Relaxed surfaces of TcIr3 (Pm-3m)

Miller indices refer to the conventional cell with roughly a = 3.9 Å. A slab's termination, or an adsorbate's site, needn't be the most stable one. Unless it was free, the lattice is the bulk crystal's, which may come from another functional.

A (111) slab with H added as an adsorbate (1 H, 12 Ir and 4 Tc atoms), relaxed in RPBE with the first 8 atoms held:
17
Lattice="5.4856 0 0 2.7428 4.7506 0 0 0 21.1584" pbc="T T F"
Ir 1.393 0.804 6.025
Ir 4.093 0.804 6.025
Ir 2.743 3.143 6.025
Tc 5.486 3.167 6.037
Tc 2.743 1.584 8.099
Ir 5.486 1.578 8.23
Ir 4.109 3.962 8.23
Ir 6.862 3.962 8.23
Ir 2.742 0.004 10.434
Ir 1.372 2.375 10.427
Ir 4.11 2.374 10.434
Tc 5.478 0.004 10.561
Ir 1.345 0.816 12.647
Ir 4.127 0.784 12.631
Tc 5.52 3.147 12.64
Ir 2.708 3.178 12.647
H 4.008 4.02 13.691

A (111) slab with H added as an adsorbate (1 H, 12 Ir and 4 Tc atoms), relaxed in RPBE with the first 8 atoms held:
17
Lattice="5.4856 0 0 2.7428 4.7506 0 0 0 21.1584" pbc="T T F"
Ir 1.393 0.804 6.025
Ir 4.093 0.804 6.025
Ir 2.743 3.143 6.025
Tc 5.486 3.167 6.037
Tc 2.743 1.584 8.099
Ir 5.486 1.578 8.23
Ir 4.109 3.962 8.23
Ir 6.862 3.962 8.23
Ir 2.743 0.002 10.43
Ir 1.382 2.373 10.427
Ir 4.104 2.373 10.427
Tc 2.743 4.75 10.551
Tc 5.486 3.119 12.643
Ir 2.743 3.191 12.615
Ir 1.326 0.82 12.657
Ir 4.16 0.82 12.657
H 2.743 0.078 13.637

A (111) slab with H added as an adsorbate (1 H, 12 Ir and 4 Tc atoms), relaxed in RPBE with the first 8 atoms held:
17
Lattice="5.4856 0 0 2.7428 4.7506 0 0 0 21.1584" pbc="T T F"
Ir 1.393 0.804 6.025
Ir 4.093 0.804 6.025
Ir 2.743 3.143 6.025
Tc 5.486 3.167 6.037
Tc 2.743 1.584 8.099
Ir 5.486 1.578 8.23
Ir 4.109 3.962 8.23
Ir 6.862 3.962 8.23
Ir 4.088 2.36 10.428
Ir 6.838 2.366 10.456
Ir 5.468 4.738 10.456
Tc 8.202 4.735 10.569
Ir 4.102 0.769 12.634
Ir 2.717 3.168 12.634
Tc 5.479 3.163 12.616
Ir 1.354 0.782 12.692
H 1.179 0.681 14.291

A (111) slab with OH added as an adsorbate (1 H, 12 Ir, 1 O and 4 Tc atoms), relaxed in RPBE with the first 8 atoms held:
18
Lattice="5.4856 0 0 2.7428 4.7506 0 0 0 21.1584" pbc="T T F"
Ir 1.393 0.804 6.025
Ir 4.093 0.804 6.025
Ir 2.743 3.143 6.025
Tc 5.486 3.167 6.037
Tc 2.743 1.584 8.099
Ir 5.486 1.578 8.23
Ir 4.109 3.962 8.23
Ir 6.862 3.962 8.23
Ir 2.743 0.011 10.397
Ir 4.117 2.375 10.415
Ir 6.854 2.376 10.416
Tc 2.743 4.749 10.539
Ir 1.356 0.737 12.607
Ir 4.131 0.737 12.607
Ir 2.744 3.186 12.609
Tc 5.485 3.179 12.984
O 5.489 3.091 14.894
H 5.472 2.175 15.229

A (111) slab with OH added as an adsorbate (1 H, 12 Ir, 1 O and 4 Tc atoms), relaxed in RPBE with the first 8 atoms held:
18
Lattice="5.4856 0 0 2.7428 4.7506 0 0 0 21.1584" pbc="T T F"
Ir 1.393 0.804 6.025
Ir 4.093 0.804 6.025
Ir 2.743 3.143 6.025
Tc 5.486 3.167 6.037
Tc 2.743 1.584 8.099
Ir 5.486 1.578 8.23
Ir 4.109 3.962 8.23
Ir 6.862 3.962 8.23
Ir 2.741 0.011 10.433
Ir 1.394 2.405 10.445
Ir 4.125 2.382 10.439
Tc 5.479 0.007 10.548
Ir 4.102 0.738 12.61
Ir 1.308 0.857 12.588
Ir 2.74 3.175 12.666
Tc 5.472 3.18 12.719
O 4.141 3.147 14.393
H 4.093 4.024 14.822

A (111) slab (12 Ir and 4 Tc atoms), relaxed in RPBE with the first 8 atoms held:
16
Lattice="5.4856 0 0 2.7428 4.7506 0 0 0 21.1584" pbc="T T F"
Ir 1.393 0.804 6.025
Ir 4.093 0.804 6.025
Ir 2.743 3.143 6.025
Tc 5.486 3.167 6.037
Tc 2.743 1.584 8.099
Ir 5.486 1.578 8.23
Ir 4.109 3.962 8.23
Ir 6.862 3.962 8.23
Ir 2.743 0.005 10.437
Ir 1.375 2.373 10.437
Ir 4.11 2.373 10.437
Tc 0 0 10.572
Ir 1.348 0.778 12.638
Ir 4.138 0.778 12.638
Ir 2.743 3.195 12.638
Tc 5.486 3.167 12.632
